Relaxed structures from a DFT study of one Sr atom on free-standing graphene with a six-atom hole (one ring) whose 6 rim atoms each carry one H

They can include metastable forms and reference structures, such as a clean host or a free molecule. Learned potentials proposed many of the starting structures, and made any amorphous part.

A slab (C66H6Sr), relaxed in r2SCAN+rVV10:
73
Lattice="14.7285 0 0 -7.3642 12.7552 0 0 0 14" pbc="T T F"
H 1.561 0.859 5.72
H -0.052 1.79 5.732
C 2.443 2.82 5.82
C 1.204 3.535 5.824
C 2.456 1.407 5.965
C -0.025 2.839 5.972
C 3.664 3.524 6.018
C 1.204 4.944 6.022
C 3.657 0.684 6.102
C 4.883 2.807 6.142
C -1.251 3.518 6.108
C 3.662 4.941 6.117
C -0.027 5.641 6.148
C 2.433 5.651 6.119
C 6.111 0.673 6.238
C 4.883 1.38 6.154
C 12.232 2.806 6.202
C 6.107 3.514 6.23
C -1.262 4.928 6.16
C -2.488 5.638 6.243
C 4.884 5.643 6.228
C -0.025 7.055 6.236
C 2.429 7.06 6.231
C -3.702 12.005 6.199
C 8.559 0.679 6.31
C 11.02 0.693 6.33
H 13.134 0.882 6.255
C 7.335 1.384 6.274
C 9.784 1.392 6.312
C 12.198 1.415 6.263
C 7.334 2.806 6.271
C 9.787 2.806 6.288
C 8.555 3.514 6.29
C 11.01 3.519 6.254
C 6.11 4.93 6.251
C 8.558 4.931 6.3
C 11.012 4.935 6.264
C 7.335 5.635 6.303
C 9.787 5.641 6.301
C -2.485 7.053 6.281
C 4.88 7.054 6.305
C 7.335 7.054 6.347
C 9.791 7.052 6.324
C -3.707 7.761 6.316
C -1.253 7.764 6.277
C 1.199 7.766 6.256
C 3.653 7.762 6.306
C -3.702 9.178 6.318
C -1.25 9.175 6.295
C 1.197 9.179 6.306
C -4.925 9.899 6.337
C -2.479 9.888 6.293
C -0.025 9.886 6.302
C 2.426 9.888 6.346
C -4.889 11.28 6.263
C -2.473 11.303 6.254
C -0.024 11.306 6.3
H -5.82 11.824 6.251
C -1.248 12.013 6.262
C 1.196 12.014 6.321
C 6.108 7.758 6.366
C 8.563 7.758 6.358
C 3.649 9.178 6.366
C 6.117 9.171 6.432
C 8.553 9.173 6.394
C 4.868 9.892 6.429
C 2.421 11.303 6.355
C 4.831 11.279 6.447
C 3.653 12.002 6.385
C 7.337 9.831 6.46
H 7.34 10.907 6.522
H 5.761 11.818 6.496
Sr 1.638 2.841 8.28

A slab (C66H6Sr), relaxed in r2SCAN+rVV10:
73
Lattice="14.7285 0 0 -7.3642 12.7552 0 0 0 14" pbc="T T F"
H 7.409 10.976 5.734
H 5.8 11.904 5.728
C 6.154 9.229 5.818
C 4.915 9.944 5.815
C 6.154 7.82 6.009
C 3.694 9.24 6.006
C 7.383 9.926 5.971
C 4.903 11.357 5.965
C 4.925 7.113 6.1
C 7.384 7.123 6.133
C 3.696 7.823 6.099
C 8.62 7.836 6.148
C 8.61 9.246 6.102
C 2.475 9.957 6.129
C 2.474 11.384 6.143
C 3.701 12.08 6.095
C 8.606 0.751 6.247
C 11.06 0.759 6.187
H 13.177 0.94 6.238
C 9.83 1.46 6.237
C 12.247 1.484 6.247
C 6.159 4.998 6.232
C 4.929 5.703 6.207
C 7.383 5.709 6.215
C 2.474 7.121 6.206
C 9.846 7.126 6.227
C -3.654 7.829 6.25
C 1.248 7.833 6.231
C -3.652 9.245 6.244
C 1.251 9.25 6.213
C -4.874 9.958 6.197
C 1.247 12.091 6.224
C 6.162 0.75 6.304
C 4.937 1.461 6.337
C 7.382 1.458 6.282
C 4.932 2.876 6.324
C 7.383 2.878 6.281
C 9.837 2.876 6.272
C 12.283 2.865 6.312
C 3.709 3.586 6.34
C 6.161 3.585 6.283
C 8.607 3.589 6.273
C 11.06 3.586 6.295
C -1.205 5.006 6.331
C 1.25 5.006 6.338
C 3.704 5.002 6.279
C 8.611 5 6.256
C 11.065 5.003 6.293
C -2.433 5.712 6.301
C 0.023 5.71 6.32
C 2.478 5.71 6.279
C 9.842 5.711 6.26
C -2.43 7.123 6.282
C 0.023 7.129 6.281
C -1.2 7.833 6.281
C -1.197 9.249 6.275
C -2.429 9.958 6.277
C 0.024 9.958 6.256
C -4.84 11.349 6.259
C -2.426 11.372 6.301
C 0.023 11.38 6.26
H -5.776 11.883 6.253
C -3.661 12.071 6.322
C -1.201 12.085 6.297
C 3.706 0.762 6.373
C 2.528 1.485 6.432
C 0.021 2.932 6.425
C 2.49 2.872 6.404
C -1.194 3.591 6.364
C 1.241 3.593 6.402
H 1.598 0.946 6.488
H 0.019 1.857 6.477
Sr 5.72 9.92 8.272

A slab (C66H6Sr), relaxed in r2SCAN+rVV10:
73
Lattice="14.7285 0 0 -7.3642 12.7552 0 0 0 14" pbc="T T F"
H 13.161 0.85 5.72
H 0.048 1.781 5.721
C 12.278 2.812 5.818
C -1.211 3.526 5.819
C 12.263 1.397 5.954
C 0.02 2.83 5.963
C 11.057 3.515 6.02
C -1.21 4.934 6.024
C 11.065 0.676 6.096
C 9.839 2.799 6.145
C 1.246 3.509 6.107
C 11.059 4.934 6.124
C -2.44 5.642 6.126
C 0.02 5.632 6.149
C 8.611 0.665 6.243
C 9.837 1.371 6.153
C 2.49 2.797 6.213
C 8.615 3.506 6.239
C 1.256 4.92 6.159
C 2.481 5.628 6.246
C 9.838 5.634 6.244
C 0.019 7.046 6.241
C -2.435 7.051 6.247
H 5.813 11.814 6.25
C 3.695 11.995 6.197
C 6.164 0.67 6.334
H 1.588 0.871 6.278
C 2.524 1.405 6.287
C 4.938 1.383 6.34
C 7.386 1.375 6.288
C 4.935 2.797 6.307
C 7.388 2.798 6.283
C 3.711 3.51 6.267
C 6.167 3.506 6.305
C 3.71 4.927 6.272
C 6.164 4.923 6.314
C 8.612 4.922 6.266
C 4.934 5.633 6.312
C 7.387 5.627 6.322
C 2.478 7.045 6.285
C 4.931 7.044 6.338
C 9.843 7.046 6.333
C -3.661 7.752 6.335
C -1.206 7.756 6.269
C 1.246 7.755 6.282
C 3.7 7.751 6.326
C -1.203 9.169 6.327
C 1.243 9.166 6.301
C 3.696 9.17 6.327
C 0.018 9.877 6.315
C 2.472 9.879 6.297
C 4.918 9.89 6.349
C 0.017 11.297 6.315
C 2.466 11.295 6.256
C 4.882 11.271 6.265
C -1.203 12.004 6.346
C 1.241 12.004 6.268
C 3.702 0.685 6.368
C 7.387 7.046 6.373
C 6.159 7.749 6.381
C 8.614 7.75 6.403
C -3.656 9.169 6.408
C 6.169 9.166 6.422
C -2.432 9.879 6.381
C -2.427 11.294 6.393
C -3.659 11.993 6.437
C 8.606 9.163 6.484
C 7.383 9.823 6.508
C -4.875 9.882 6.489
C -4.835 11.271 6.518
H 7.38 10.898 6.576
H -5.764 11.811 6.585
Sr -1.63 2.833 8.28

A slab (C66H6Sr, net moment 1 μB), relaxed in r2SCAN+rVV10:
73
Lattice="14.7285 0 0 -7.3642 12.7552 0 0 0 14" pbc="T T F"
H 5.826 11.918 5.688
C 4.928 9.981 5.8
H 7.393 11.008 5.844
C 4.897 11.383 5.778
C 3.7 12.114 5.817
C 11.063 0.795 5.899
H 13.183 0.98 5.9
C 12.25 1.517 5.941
C 6.16 7.849 5.948
C 3.706 9.266 5.872
C 6.173 9.263 5.877
C 7.391 9.934 5.907
C 2.47 9.984 5.904
C 2.469 11.411 5.882
C 8.606 0.781 5.978
C 7.382 1.487 6.029
C 9.831 1.493 5.959
C 7.385 2.905 6.04
C 9.838 2.905 6.006
C 12.285 2.899 6.017
C 8.609 3.614 6.03
C 11.063 3.616 6.024
C 6.162 5.024 6.039
C 8.612 5.027 6.037
C 11.068 5.032 6.045
C 4.931 5.732 6.028
C 7.386 5.731 6.027
C 9.842 5.738 6.042
C 2.478 7.149 6.01
C 4.932 7.143 5.974
C 7.388 7.148 5.997
C 0.025 7.157 6.042
C 9.845 7.151 6.04
C -3.656 7.86 6.047
C -1.203 7.863 6.044
C 1.247 7.86 6.009
C 3.705 7.85 5.959
C 8.615 7.856 6.013
C -1.2 9.278 6.04
C 1.247 9.277 5.981
C 8.606 9.272 5.994
C 0.02 9.987 6.009
C 0.02 11.407 6.009
C 1.24 12.121 5.963
C 3.708 0.789 6.135
C 6.163 0.777 6.061
C 4.937 1.489 6.099
C 2.491 2.899 6.139
C 4.934 2.904 6.09
C 0.023 2.96 6.12
C -1.194 3.621 6.07
C 1.241 3.621 6.124
C 3.71 3.615 6.101
C 6.161 3.613 6.059
C -1.204 5.036 6.064
C 1.25 5.035 6.085
C 3.708 5.029 6.064
C -2.433 5.742 6.052
C 0.024 5.739 6.067
C 2.479 5.74 6.057
C -2.431 7.154 6.05
C -3.652 9.274 6.054
C -4.873 9.992 6.052
C -2.43 9.988 6.06
C -4.837 11.376 6.102
C -2.426 11.402 6.077
H -5.771 11.911 6.131
C -3.657 12.102 6.114
C -1.202 12.115 6.054
H 1.595 0.977 6.204
C 2.526 1.515 6.168
H 0.023 1.884 6.152
Sr 3.937 10.772 8.312

A slab (C66H6), relaxed in r2SCAN+rVV10:
72
Lattice="14.7285 0 0 -7.3642 12.7552 0 0 0 14" pbc="T T F"
C 6.155 0.744 13.993
C 8.598 0.744 13.993
C 3.699 0.758 13.987
C 11.054 0.758 13.985
H 1.586 0.944 13.984
H 13.167 0.944 13.98
C 2.518 1.483 13.986
C 4.928 1.458 13.991
C 7.376 1.451 13.994
C 9.825 1.458 13.99
C 12.236 1.482 13.983
H 0.012 1.853 13.979
C 0.012 2.929 13.984
C 2.481 2.868 13.988
C 4.924 2.872 13.992
C 7.376 2.874 13.995
C 9.829 2.871 13.992
C 12.272 2.867 13.986
C -1.206 3.59 13.987
C 1.23 3.59 13.988
C 3.701 3.582 13.991
C 6.154 3.582 13.994
C 8.599 3.582 13.994
C 11.052 3.582 13.991
C -1.214 5.004 13.991
C 1.239 5.004 13.992
C 3.697 5.002 13.993
C 6.152 4.994 13.994
C 8.601 4.994 13.994
C 11.056 5.002 13.993
C -2.446 5.71 13.993
C 0.012 5.707 13.993
C 2.47 5.71 13.993
C 4.92 5.706 13.993
C 7.376 5.699 13.993
C 9.833 5.706 13.994
C -2.444 7.121 13.994
C 0.012 7.128 13.995
C 2.469 7.121 13.994
C 4.918 7.118 13.991
C 7.376 7.12 13.99
C 9.835 7.118 13.992
C -3.668 7.826 13.992
C -1.212 7.833 13.995
C 1.236 7.833 13.995
C 3.692 7.826 13.991
C 6.15 7.823 13.988
C 8.603 7.823 13.989
C -3.663 9.245 13.99
C -1.21 9.245 13.995
C 1.234 9.245 13.995
C 3.687 9.245 13.989
C 6.159 9.237 13.982
C 8.594 9.237 13.984
C 7.376 9.898 13.98
C -4.883 9.96 13.985
C -2.441 9.956 13.992
C 0.012 9.953 13.995
C 2.465 9.956 13.991
C 4.907 9.96 13.982
H 7.376 10.974 13.976
C -4.847 11.345 13.982
C 4.871 11.344 13.979
C -2.437 11.37 13.991
C 0.012 11.376 13.995
C 2.461 11.37 13.99
H -5.779 11.883 13.977
H 5.803 11.882 13.972
C -3.666 12.069 13.987
C -1.21 12.083 13.994
C 1.234 12.083 13.993
C 3.69 12.069 13.984
